Relaxed structures from a DFT study of interstitial H in amorphous In-Ga-Zn oxide (In:Ga:Zn = 1:2:1)

They can include metastable forms and reference structures, such as a clean host or a free molecule. Learned potentials proposed many of the starting structures, and made any amorphous part.

A periodic cell (Ga36HIn18O99Zn18, charge +1), relaxed in r2SCAN:
172
Lattice="12.8074 0 0 0 12.8074 0 0 0 12.8074" pbc="T T T"
O 2.614 11.699 0.009
Ga 12.541 8.362 0.123
O 10.106 0.169 0.161
O 4.146 8.494 0.213
O 8.521 2.645 0.347
Ga 1.591 5.52 0.351
Zn 5.96 9.508 0.403
O 11.427 9.855 0.483
Ga 8.355 12.289 0.543
O 6.975 6.583 0.703
O 8.527 10.428 0.709
O 5.575 11.428 0.68
O 0.36 12.598 0.741
O 2.601 1.893 0.801
In 4.705 6.386 0.754
Ga 11.258 5.462 0.874
O 5.577 1.703 1.201
O 11.389 7.299 1.228
O 1.091 9.223 1.332
Zn 11.773 1.178 1.352
O 0.155 5.043 1.518
Ga 1.979 0.366 1.617
In 4.107 3.111 1.626
O 2.729 6.316 1.659
O 9.732 5 1.821
Ga 9.189 3.211 1.955
O 5.28 4.783 2.028
Zn 8.275 6.28 1.987
In 12.454 10.803 1.978
O 7.847 0.073 2.178
O 6.582 8.986 2.178
Ga 8.276 9.595 2.355
In 5.686 12.638 2.443
O 10.73 2.39 2.542
In 2.332 8.069 2.647
O 3.428 12.647 2.675
O 11.25 12.403 2.788
O 0.754 1.258 2.882
Ga 10.968 7.821 2.933
O 9.103 7.93 2.895
O 7.953 3.011 3.271
O 3.339 9.726 3.332
Zn 9.401 12.611 3.329
Zn 0.431 5.58 3.364
O 11.581 9.443 3.476
O 3.285 2.992 3.62
Ga 5.663 5.621 3.573
O 4.62 7.166 3.616
O 0.947 11.479 3.59
O 9.003 10.623 3.746
In 5.303 9.141 3.849
Ga 1.488 2.58 3.937
O 7.46 5.821 3.857
Ga 2.751 11.386 3.878
O 6.153 11.077 4.023
O 11.686 6.61 4.133
Ga 12.52 12.798 4.111
O 5.759 1.08 4.199
Ga 11.372 2.976 4.161
O 0.204 3.849 4.177
O 1.643 6.854 4.355
Ga 7.44 1.72 4.507
H 4.093 4.085 4.504
Zn 8.301 4.277 4.737
Zn 8.256 7.365 4.757
O 8.868 0.652 5.01
O 10.211 4.148 5.036
O 4.633 4.81 4.962
Zn 3.41 6.445 5.042
Ga 10.715 10.09 4.977
O 11.828 1.43 5.077
In 3.989 1.552 5.202
O 6.979 8.695 5.201
Ga 7.746 10.467 5.151
O 3.582 12.212 5.361
O 1.863 1.717 5.514
Ga 10.874 5.751 5.597
O 11.655 11.592 5.574
O 7.184 3.081 5.847
Zn 5.244 11.399 5.799
O 1.502 9.395 5.937
O 9.587 6.965 6.077
In 0.443 7.54 6.103
O 4.581 9.489 6.072
O 9.273 9.841 6.139
O 11.666 8.966 6.364
In 10.499 0.613 6.522
O 6.983 11.424 6.521
O 12.309 5.71 6.712
Ga 0.122 10.493 6.747
O 3.926 7.072 6.794
O 1.19 12 6.791
O 4.466 2.615 6.9
O 6.792 6.09 6.908
Ga 0.949 1.012 6.956
In 5.682 4.3 6.985
In 5.994 8.062 7.049
Ga 2.986 8.83 6.963
Ga 9.802 8.447 7.248
Zn 3.013 11.818 7.222
O 9.659 2.278 7.641
Zn 7.729 2.376 7.565
O 12.164 1.128 7.793
O 1.699 7.578 7.911
O 1.826 4.73 7.971
Ga 7.819 11.978 7.994
O 9.617 12.191 7.995
Zn 3.03 3.227 8.129
O 2.157 1.488 8.248
O 7.984 8.039 8.204
Ga 0.066 4.962 8.345
Ga 3.027 6.176 8.266
O 3.063 10.135 8.295
O 4.644 12.232 8.266
Ga 7.966 6.031 8.397
O 7.278 4.028 8.54
O 4.436 4.91 8.584
O 9.774 5.639 8.644
O 0.091 10.161 8.663
O 7.405 0.849 8.774
Zn 10.146 3.748 8.767
O 5.28 8.759 8.881
O 10.335 8.713 8.989
Ga 5.005 10.591 9.104
Zn 9.412 1.027 9.185
O 12.043 3.578 9.449
O 7.015 11.014 9.41
O 12.463 6.253 9.533
Ga 1.728 10.437 9.539
In 3.535 0.747 9.577
Zn 12.498 1.486 9.608
Ga 11.539 9.877 9.942
In 8.145 9.276 9.979
O 3.09 6.637 10.101
O 3.456 2.842 10.195
O 2.133 12.081 10.166
O 7.675 5.838 10.333
In 10.578 6.845 10.274
In 1.127 7.414 10.318
Zn 6.595 0.038 10.368
Ga 7.599 3.968 10.383
O 9.158 3.007 10.452
O 10.7 0.876 10.552
In 4.472 4.626 10.718
In 4.444 8.231 10.817
O 9.888 10.613 10.781
O 2.051 9.218 10.876
O 4.53 10.447 10.886
O 4.868 0.443 11.134
O 11.997 8.431 11.058
O 12.422 11.363 11.059
O 0.792 1.334 11.159
Ga 12.034 3.995 11.324
O 6.244 3.346 11.439
O 9.077 7.863 11.447
O 6.62 8.726 11.446
O 5.31 6.349 11.528
Ga 10.808 12.083 11.5
O 0.959 4.427 11.698
Ga 1.075 12.373 11.72
In 2.142 2.756 11.807
Ga 7.258 6.975 11.756
Ga 9.845 2.007 11.936
O 10.969 5.411 11.852
O 7.584 0.479 11.969
Ga 4.369 11.804 12.157
O 1.013 7.101 12.4
Zn 9.794 9.358 12.466
O 11.402 2.756 12.58
Ga 6.773 2.051 12.698
O 3.395 4.454 12.72
Zn 2.512 9.643 12.774

A periodic cell (Ga36HIn18O99Zn18, charge +1), relaxed in HSE06:
172
Lattice="12.8074 0 0 0 12.8074 0 0 0 12.8074" pbc="T T T"
O 10.107 0.167 0.144
Ga 12.54 8.369 0.125
O 4.147 8.474 0.187
O 8.531 2.628 0.346
Ga 1.579 5.533 0.359
Zn 5.937 9.497 0.409
O 11.445 9.864 0.486
Ga 8.365 12.284 0.541
In 4.692 6.367 0.733
O 6.963 6.576 0.695
O 8.54 10.426 0.714
O 5.557 11.421 0.682
O 0.371 12.597 0.749
O 2.608 1.898 0.808
Ga 11.25 5.484 0.869
O 5.582 1.71 1.205
O 11.373 7.316 1.225
O 1.096 9.212 1.344
Zn 11.765 1.158 1.357
O 0.143 5.073 1.521
Ga 1.981 0.373 1.621
In 4.113 3.107 1.631
O 2.729 6.339 1.643
O 9.72 5.002 1.792
Ga 9.199 3.212 1.946
O 5.255 4.795 2.035
Zn 8.262 6.282 1.989
In 12.461 10.8 1.984
O 7.842 0.055 2.171
O 6.579 8.989 2.181
Ga 8.269 9.601 2.355
In 5.687 12.635 2.436
O 10.745 2.407 2.531
In 2.328 8.07 2.655
O 3.428 12.626 2.658
O 11.251 12.397 2.787
O 0.766 1.249 2.896
Ga 10.958 7.829 2.929
O 9.095 7.934 2.894
O 7.969 3.003 3.265
O 3.338 9.715 3.346
Zn 9.391 12.599 3.342
Zn 0.421 5.579 3.378
O 11.561 9.449 3.471
O 3.293 2.976 3.621
Ga 5.654 5.629 3.574
O 4.621 7.172 3.636
O 0.949 11.475 3.588
In 5.303 9.138 3.847
O 8.986 10.619 3.75
Ga 1.5 2.569 3.948
O 7.45 5.82 3.861
Ga 2.755 11.383 3.871
O 6.146 11.065 4.017
O 11.673 6.614 4.121
Ga 12.52 12.792 4.106
O 5.761 1.074 4.196
Ga 11.381 2.975 4.154
O 0.216 3.837 4.169
O 1.64 6.868 4.356
Ga 7.438 1.724 4.505
H 4.101 4.092 4.513
Zn 8.308 4.269 4.727
Zn 8.253 7.369 4.754
O 8.876 0.675 5.008
O 10.225 4.158 5.019
O 4.631 4.817 4.962
Ga 10.726 10.085 4.989
O 11.822 1.425 5.064
Zn 3.41 6.454 5.052
In 3.999 1.557 5.207
O 6.968 8.69 5.211
Ga 7.744 10.452 5.155
O 3.587 12.216 5.354
O 1.876 1.714 5.522
Ga 10.879 5.758 5.59
O 11.663 11.589 5.575
O 7.182 3.085 5.843
Zn 5.248 11.386 5.786
O 1.502 9.4 5.949
O 9.584 6.957 6.079
In 0.449 7.551 6.11
O 4.577 9.484 6.085
O 9.277 9.819 6.127
O 11.673 8.963 6.358
In 10.509 0.633 6.52
O 6.993 11.432 6.507
O 12.308 5.725 6.71
Ga 0.125 10.498 6.748
O 3.928 7.071 6.809
O 1.193 12.002 6.812
O 4.467 2.643 6.881
O 6.772 6.095 6.947
Ga 0.968 1.01 6.968
In 5.683 4.307 7.005
Ga 2.981 8.826 6.974
In 5.985 8.061 7.053
Ga 9.799 8.438 7.249
Zn 3.019 11.798 7.211
O 9.668 2.288 7.642
Zn 7.74 2.382 7.561
O 12.178 1.149 7.785
O 1.696 7.571 7.887
O 1.829 4.739 7.986
Ga 7.819 11.975 7.986
O 9.614 12.205 7.963
Zn 3.039 3.234 8.143
O 2.184 1.489 8.245
O 7.985 8.04 8.213
Ga 0.074 4.988 8.347
Ga 3.029 6.18 8.279
O 3.053 10.125 8.307
O 4.636 12.219 8.275
Ga 7.963 6.043 8.416
O 7.274 4.023 8.543
O 4.428 4.897 8.613
O 9.764 5.647 8.669
O 0.076 10.174 8.659
O 7.412 0.841 8.766
Zn 10.151 3.754 8.782
O 5.287 8.764 8.876
O 10.338 8.71 8.981
Ga 4.992 10.585 9.11
Zn 9.415 1.021 9.166
O 7.027 11.004 9.401
O 12.051 3.605 9.452
O 12.474 6.276 9.534
Ga 1.709 10.448 9.536
In 3.527 0.733 9.584
Zn 12.493 1.5 9.611
Ga 11.536 9.873 9.939
In 8.139 9.268 9.977
O 3.087 6.7 10.086
O 3.457 2.823 10.222
O 2.126 12.085 10.16
O 7.659 5.827 10.339
In 10.586 6.857 10.274
In 1.127 7.428 10.329
Zn 6.603 0.031 10.363
Ga 7.603 3.962 10.38
O 10.692 0.878 10.542
O 9.159 3.01 10.454
In 4.498 4.58 10.736
In 4.477 8.214 10.809
O 9.891 10.615 10.772
O 1.975 9.247 10.886
O 4.518 10.421 10.887
O 4.866 0.41 11.116
O 11.974 8.435 11.066
O 12.42 11.376 11.054
O 0.806 1.334 11.157
Ga 12.043 4.01 11.326
O 6.259 3.329 11.437
O 9.072 7.868 11.431
O 6.62 8.709 11.438
O 5.299 6.322 11.52
Ga 10.808 12.087 11.483
O 0.966 4.42 11.723
Ga 1.076 12.372 11.721
In 2.139 2.754 11.822
O 10.982 5.426 11.848
Ga 7.261 6.968 11.757
Ga 9.854 2.012 11.927
O 7.573 0.465 11.978
Ga 4.363 11.789 12.151
O 0.998 7.102 12.396
Zn 9.809 9.367 12.455
O 11.407 2.76 12.556
Ga 6.784 2.04 12.706
O 3.407 4.446 12.725
Zn 2.509 9.632 12.761
O 2.611 11.693 12.8

A periodic cell (Ga36HIn18O99Zn18, charge +1), relaxed in r2SCAN:
172
Lattice="12.8074 0 0 0 12.8074 0 0 0 12.8074" pbc="T T T"
O 2.6 11.642 0.009
Ga 12.552 8.383 0.128
O 10.098 0.178 0.173
O 4.164 8.524 0.224
O 8.522 2.657 0.335
Ga 1.597 5.574 0.365
Zn 5.976 9.526 0.397
O 11.46 9.899 0.454
Ga 8.341 12.287 0.558
O 2.619 1.836 0.74
O 6.996 6.619 0.716
O 8.539 10.424 0.729
O 5.604 11.448 0.667
O 0.356 12.604 0.729
Ga 11.247 5.5 0.876
In 4.751 6.451 0.857
O 5.583 1.708 1.198
O 11.356 7.343 1.208
Zn 11.741 1.106 1.409
O 1.098 9.208 1.373
O 0.15 5.1 1.511
Ga 1.972 0.374 1.635
In 4.101 3.123 1.591
O 2.729 6.357 1.665
O 9.735 5.004 1.823
Ga 9.195 3.216 1.945
O 5.293 4.778 2.033
Zn 8.248 6.258 2.029
In 12.471 10.784 2.005
O 7.844 0.074 2.19
O 6.568 8.993 2.173
Ga 8.264 9.578 2.373
In 5.672 12.655 2.443
O 10.733 2.386 2.532
O 3.424 12.598 2.641
In 2.357 8.068 2.738
O 11.243 12.385 2.802
O 0.733 1.215 2.906
Ga 10.947 7.823 2.935
O 9.086 7.923 2.913
O 7.976 3.004 3.264
Zn 9.388 12.589 3.348
Zn 0.443 5.606 3.373
O 3.335 9.748 3.407
O 3.217 2.881 3.469
O 11.548 9.449 3.477
O 4.595 7.14 3.563
O 0.936 11.456 3.619
Ga 5.605 5.51 3.664
O 8.986 10.609 3.77
Ga 1.462 2.591 3.9
O 7.439 5.801 3.857
In 5.3 9.101 3.854
Ga 2.747 11.426 3.923
O 6.155 11.063 4
O 0.175 3.859 4.123
O 11.677 6.607 4.108
O 5.769 1.082 4.205
Ga 11.363 2.978 4.159
Ga 12.501 12.762 4.155
O 1.656 6.839 4.418
Ga 7.452 1.722 4.502
Zn 8.316 4.28 4.728
Zn 8.222 7.313 4.792
O 8.876 0.648 5.024
Ga 10.669 10.089 4.979
O 11.849 1.442 5.101
In 4.026 1.802 5.146
O 10.225 4.157 5.058
O 4.712 4.83 5.102
Zn 3.427 6.285 5.064
O 6.984 8.688 5.205
Ga 7.715 10.464 5.168
O 3.58 12.35 5.367
O 1.879 1.949 5.571
Ga 10.895 5.772 5.59
O 11.569 11.612 5.566
Zn 5.207 11.448 5.695
O 7.209 3.083 5.829
O 1.524 9.42 5.974
O 9.612 6.994 6.078
O 4.626 9.532 6.069
In 0.484 7.57 6.165
O 9.248 9.882 6.188
O 11.677 8.998 6.351
In 10.493 0.636 6.543
O 6.93 11.448 6.525
O 1.102 12.089 6.577
O 12.326 5.739 6.72
Ga 0.116 10.532 6.714
O 3.894 7.131 6.793
Ga 0.906 1.106 6.884
In 5.688 4.357 6.932
O 6.844 6.141 6.93
O 4.605 2.543 6.982
Ga 3.043 8.912 6.959
In 5.987 8.065 7.05
Zn 2.926 12.128 7.214
Ga 9.792 8.465 7.258
Zn 7.668 2.374 7.554
O 9.612 2.273 7.654
O 12.179 1.199 7.814
O 1.848 4.696 7.963
O 1.727 7.639 8.001
Ga 7.853 11.935 7.976
O 9.623 12.228 8.05
H 5.426 0.158 8.139
O 2.373 1.244 8.052
Zn 3.094 3.182 8.076
O 7.99 8.083 8.24
O 3.135 10.358 8.205
Ga 0.083 4.946 8.336
Ga 3.046 6.18 8.258
Ga 7.967 6.053 8.426
O 4.699 12.355 8.366
O 7.288 4.041 8.524
O 4.454 4.919 8.57
O 0.132 10.205 8.636
O 7.279 0.801 8.714
Zn 10.104 3.769 8.746
O 9.773 5.664 8.662
O 5.181 8.733 8.866
O 10.383 8.728 8.979
Ga 5.023 10.566 9.11
Zn 9.323 1.075 9.214
O 12.009 3.583 9.434
O 6.995 11.001 9.39
O 12.47 6.217 9.548
Ga 1.79 10.387 9.489
Zn 12.402 1.492 9.658
In 3.314 0.835 9.819
Ga 11.572 9.903 9.928
In 8.168 9.289 10.012
O 3.096 6.563 10.125
O 3.309 2.922 10.186
O 2.131 11.998 10.204
O 7.648 5.835 10.344
In 10.594 6.883 10.265
In 1.141 7.392 10.305
Zn 6.573 0.019 10.407
O 9.1 2.967 10.429
Ga 7.545 3.963 10.368
O 10.664 0.863 10.549
In 4.391 4.684 10.724
In 4.428 8.218 10.845
O 2.155 9.171 10.818
O 9.875 10.603 10.785
O 4.564 10.469 10.88
O 0.931 1.291 11.035
O 12.039 8.456 11.04
O 12.392 11.392 11.032
O 4.834 0.454 11.159
Ga 11.989 4.072 11.287
O 6.198 3.334 11.426
O 6.616 8.725 11.434
O 9.086 7.874 11.45
Ga 10.775 12.073 11.514
O 5.291 6.352 11.594
O 0.904 4.513 11.687
Ga 1.063 12.332 11.738
Ga 7.249 6.973 11.765
Ga 9.846 2.023 11.932
In 2.034 2.836 11.873
O 10.919 5.455 11.858
O 7.584 0.478 11.968
Ga 4.355 11.794 12.178
O 1.041 7.154 12.395
O 11.428 2.766 12.5
Zn 9.811 9.348 12.494
Ga 6.767 2.064 12.694
O 3.324 4.453 12.735
Zn 2.504 9.601 12.795

A periodic cell (Ga36HIn18O99Zn18, charge +1), relaxed in HSE06:
172
Lattice="12.8074 0 0 0 12.8074 0 0 0 12.8074" pbc="T T T"
Ga 12.555 8.381 0.131
O 10.097 0.178 0.152
O 4.167 8.505 0.201
O 8.531 2.642 0.333
Ga 1.594 5.584 0.374
Zn 5.955 9.521 0.399
O 11.479 9.898 0.461
Ga 8.349 12.29 0.553
O 6.979 6.608 0.707
O 8.552 10.43 0.728
O 5.578 11.445 0.672
O 0.369 12.607 0.739
O 2.613 1.854 0.757
In 4.738 6.43 0.831
Ga 11.245 5.515 0.87
O 5.583 1.72 1.199
O 11.348 7.354 1.204
Zn 11.727 1.076 1.423
O 1.104 9.194 1.384
O 0.143 5.127 1.514
Ga 1.966 0.391 1.648
In 4.104 3.123 1.604
O 2.733 6.382 1.655
O 9.725 5.005 1.791
Ga 9.206 3.217 1.935
O 5.266 4.792 2.045
Zn 8.237 6.26 2.023
In 12.479 10.775 2.012
O 7.84 0.058 2.183
O 6.569 9 2.173
Ga 8.259 9.59 2.368
In 5.672 12.655 2.435
O 10.75 2.401 2.519
O 3.419 12.586 2.629
In 2.359 8.068 2.75
O 11.242 12.374 2.804
O 0.737 1.208 2.926
Ga 10.939 7.83 2.926
O 9.081 7.93 2.901
O 7.996 2.996 3.258
Zn 0.432 5.604 3.387
O 3.336 9.74 3.419
Zn 9.376 12.574 3.363
O 3.223 2.86 3.477
O 11.533 9.453 3.474
O 4.592 7.155 3.585
O 0.936 11.455 3.619
Ga 5.6 5.53 3.666
In 5.303 9.104 3.849
O 8.974 10.603 3.774
Ga 1.468 2.579 3.917
O 7.436 5.804 3.857
Ga 2.749 11.422 3.914
O 6.152 11.054 3.997
O 0.186 3.848 4.119
O 11.656 6.605 4.089
O 5.771 1.081 4.193
Ga 11.37 2.978 4.153
Ga 12.495 12.754 4.157
O 1.648 6.853 4.422
Ga 7.45 1.727 4.497
Zn 8.321 4.274 4.716
Zn 8.229 7.326 4.774
O 8.879 0.665 5.023
O 10.237 4.167 5.042
Ga 10.69 10.084 4.994
O 11.836 1.438 5.09
In 4.032 1.787 5.144
O 4.721 4.858 5.11
Zn 3.43 6.306 5.075
O 6.977 8.683 5.212
Ga 7.717 10.448 5.17
O 3.586 12.34 5.362
O 1.885 1.931 5.578
Ga 10.898 5.782 5.581
O 11.579 11.613 5.57
Zn 5.214 11.43 5.691
O 7.207 3.087 5.821
O 1.532 9.415 5.993
O 9.609 6.991 6.076
O 4.633 9.522 6.081
In 0.495 7.578 6.185
O 9.258 9.858 6.177
O 11.698 9 6.345
In 10.498 0.656 6.542
O 6.945 11.445 6.516
O 1.108 12.083 6.602
O 12.322 5.758 6.719
Ga 0.126 10.529 6.723
O 3.886 7.136 6.814
Ga 0.921 1.095 6.899
In 5.682 4.364 6.931
O 4.601 2.562 6.954
O 6.821 6.149 6.973
Ga 3.05 8.912 6.971
In 5.982 8.064 7.055
Zn 2.938 12.121 7.215
Ga 9.776 8.453 7.266
Zn 7.673 2.385 7.548
O 9.616 2.283 7.653
O 12.19 1.212 7.809
O 1.843 4.7 7.96
O 1.719 7.631 8.004
Ga 7.849 11.938 7.972
O 9.614 12.244 8.023
O 2.392 1.245 8.056
Zn 3.102 3.186 8.079
H 5.436 0.138 8.156
O 3.138 10.348 8.214
Ga 0.085 4.963 8.332
Ga 3.039 6.176 8.264
O 7.997 8.089 8.253
Ga 7.96 6.059 8.446
O 4.709 12.336 8.365
O 7.279 4.041 8.525
O 4.438 4.9 8.575
O 0.132 10.21 8.643
O 7.274 0.797 8.705
O 9.762 5.671 8.683
Zn 10.101 3.774 8.762
O 5.192 8.736 8.868
O 10.401 8.717 8.969
Ga 5.026 10.562 9.118
Zn 9.32 1.075 9.198
O 12.013 3.602 9.43
O 7.007 10.995 9.386
Ga 1.79 10.382 9.49
O 12.479 6.219 9.559
Zn 12.401 1.507 9.663
In 3.283 0.836 9.835
Ga 11.575 9.896 9.928
In 8.158 9.285 10.018
O 3.097 6.571 10.12
O 3.305 2.917 10.208
O 2.124 11.992 10.201
In 10.601 6.895 10.263
In 1.145 7.39 10.311
Zn 6.565 0.031 10.402
O 9.088 2.967 10.426
Ga 7.535 3.959 10.364
O 7.635 5.827 10.351
O 10.657 0.868 10.536
In 4.381 4.676 10.724
In 4.437 8.208 10.837
O 2.145 9.165 10.812
O 9.882 10.602 10.771
O 4.566 10.452 10.882
O 0.959 1.288 11.029
O 12.037 8.459 11.043
O 12.389 11.4 11.035
O 4.813 0.431 11.14
Ga 12 4.096 11.277
O 6.2 3.325 11.427
O 9.085 7.883 11.435
O 6.617 8.714 11.428
Ga 10.772 12.081 11.491
O 5.28 6.338 11.581
O 0.911 4.506 11.709
Ga 1.064 12.328 11.742
Ga 7.245 6.97 11.763
Ga 9.854 2.036 11.919
In 2.034 2.837 11.889
O 10.933 5.474 11.852
O 7.565 0.47 11.976
Ga 4.345 11.783 12.172
O 1.036 7.154 12.391
O 11.432 2.778 12.461
Zn 9.826 9.361 12.484
Ga 6.773 2.064 12.698
O 3.327 4.456 12.745
Zn 2.504 9.585 12.789
O 2.594 11.626 12.799

A periodic cell (Ga36HIn18O99Zn18, charge +1), relaxed in r2SCAN:
172
Lattice="12.8074 0 0 0 12.8074 0 0 0 12.8074" pbc="T T T"
O 2.605 11.68 0.009
Ga 12.553 8.363 0.134
O 10.094 0.177 0.192
O 4.143 8.51 0.236
O 8.511 2.64 0.308
Ga 1.603 5.521 0.338
Zn 5.933 9.517 0.414
O 11.456 9.874 0.483
Ga 8.35 12.319 0.608
O 2.635 1.834 0.736
O 6.988 6.59 0.722
O 5.576 11.442 0.674
O 0.36 12.579 0.724
In 4.743 6.42 0.838
O 8.539 10.467 0.784
Ga 11.281 5.498 0.86
O 5.595 1.688 1.236
O 11.378 7.325 1.232
Zn 11.781 1.138 1.348
O 1.114 9.181 1.372
O 0.163 5.059 1.511
Ga 1.97 0.361 1.596
In 4.094 3.11 1.61
O 2.732 6.313 1.646
O 9.757 5.024 1.807
Ga 9.273 3.244 1.853
O 5.283 4.766 2.05
Zn 8.241 6.241 2.036
In 12.518 10.751 2.001
O 6.538 8.976 2.184
O 7.86 0.112 2.304
Ga 8.244 9.518 2.369
In 5.533 12.591 2.447
O 10.75 2.374 2.511
In 2.389 8.03 2.713
O 3.389 12.594 2.657
O 11.328 12.358 2.757
O 0.739 1.215 2.876
Ga 10.94 7.8 2.947
O 9.077 7.883 2.916
O 8.009 2.982 3.157
Zn 0.44 5.579 3.366
O 3.336 9.736 3.376
Zn 9.558 12.374 3.351
O 3.226 2.852 3.501
O 11.559 9.423 3.487
O 4.577 7.148 3.579
O 0.953 11.441 3.642
Ga 5.588 5.522 3.669
Ga 7.634 1.331 3.829
O 8.971 10.54 3.753
Ga 1.463 2.564 3.908
O 7.434 5.753 3.864
In 5.286 9.114 3.884
Ga 2.75 11.39 3.937
O 6.125 11.088 4.008
Ga 11.364 2.961 4.142
O 0.182 3.837 4.143
O 11.677 6.589 4.13
Ga 12.544 12.774 4.13
O 5.835 1.167 4.177
O 1.657 6.813 4.401
Zn 8.302 4.171 4.648
Zn 8.182 7.259 4.837
O 8.934 0.579 4.898
O 10.194 4.127 5.024
Ga 10.752 10.027 5.033
O 11.821 1.415 5.061
O 4.715 4.849 5.12
Zn 3.414 6.283 5.084
In 3.992 1.731 5.172
O 6.975 8.681 5.21
Ga 7.75 10.432 5.176
O 3.609 12.321 5.348
H 6.471 2.627 5.379
O 1.852 1.805 5.539
Ga 10.864 5.736 5.593
O 11.649 11.578 5.579
Zn 5.249 11.464 5.781
O 7.117 3.159 5.875
O 1.505 9.394 5.941
O 9.597 6.966 6.093
In 0.458 7.523 6.128
O 4.589 9.537 6.086
O 9.284 9.836 6.165
O 11.687 8.954 6.394
In 10.482 0.621 6.502
O 6.983 11.416 6.518
O 12.297 5.693 6.714
O 1.204 12.028 6.742
O 3.897 7.116 6.822
Ga 0.147 10.505 6.757
O 6.829 6.174 6.947
Ga 0.947 1.041 6.951
O 4.556 2.599 6.96
In 5.609 4.451 7.005
Ga 2.99 8.852 6.962
In 5.974 8.101 7.075
Zn 3.031 11.886 7.21
Ga 9.79 8.44 7.281
O 9.582 2.289 7.593
Zn 7.627 2.37 7.61
O 12.148 1.139 7.78
O 1.827 4.74 7.983
O 1.67 7.603 7.955
Ga 7.8 11.979 8
O 9.596 12.214 7.977
Zn 3.049 3.235 8.123
O 2.17 1.489 8.24
O 8 8.091 8.243
Ga 0.061 4.957 8.35
Ga 3.003 6.209 8.296
O 3.062 10.174 8.282
O 4.658 12.247 8.279
Ga 7.97 6.077 8.431
O 7.246 4.055 8.53
O 4.412 4.956 8.634
Zn 10.11 3.756 8.729
O 9.765 5.657 8.664
O 0.105 10.199 8.667
O 7.378 0.84 8.799
O 5.264 8.767 8.908
O 10.367 8.722 9.003
Ga 4.981 10.597 9.108
Zn 9.393 1.049 9.16
O 12.006 3.575 9.431
O 7.011 11.019 9.423
O 12.459 6.237 9.55
Ga 1.745 10.456 9.546
In 3.558 0.773 9.577
Zn 12.467 1.484 9.6
In 8.148 9.3 10.02
Ga 11.551 9.897 9.952
O 3.075 6.654 10.137
O 3.447 2.856 10.194
O 2.147 12.104 10.174
O 7.654 5.852 10.348
In 10.583 6.871 10.286
In 1.111 7.437 10.313
Zn 6.598 -0.001 10.403
O 9.124 3.009 10.415
Ga 7.565 3.981 10.371
O 10.655 0.868 10.552
In 4.434 4.653 10.76
In 4.435 8.233 10.848
O 9.873 10.615 10.808
O 2.047 9.238 10.886
O 4.53 10.454 10.894
O 12.399 11.388 11.043
O 12.006 8.448 11.065
O 4.874 0.456 11.152
O 0.745 1.336 11.154
Ga 12.014 4.019 11.302
O 6.224 3.352 11.443
O 9.078 7.884 11.475
O 6.616 8.737 11.472
Ga 10.786 12.086 11.524
O 5.296 6.359 11.583
O 0.94 4.429 11.684
Ga 1.067 12.377 11.711
In 2.11 2.751 11.791
O 10.954 5.431 11.849
Ga 7.255 6.985 11.778
Ga 9.833 2.026 11.898
O 7.554 0.453 12.027
Ga 4.349 11.811 12.152
O 1.002 7.097 12.392
Zn 9.8 9.378 12.505
O 11.373 2.782 12.559
Ga 6.741 2.052 12.69
O 3.358 4.429 12.722
Zn 2.505 9.632 12.801
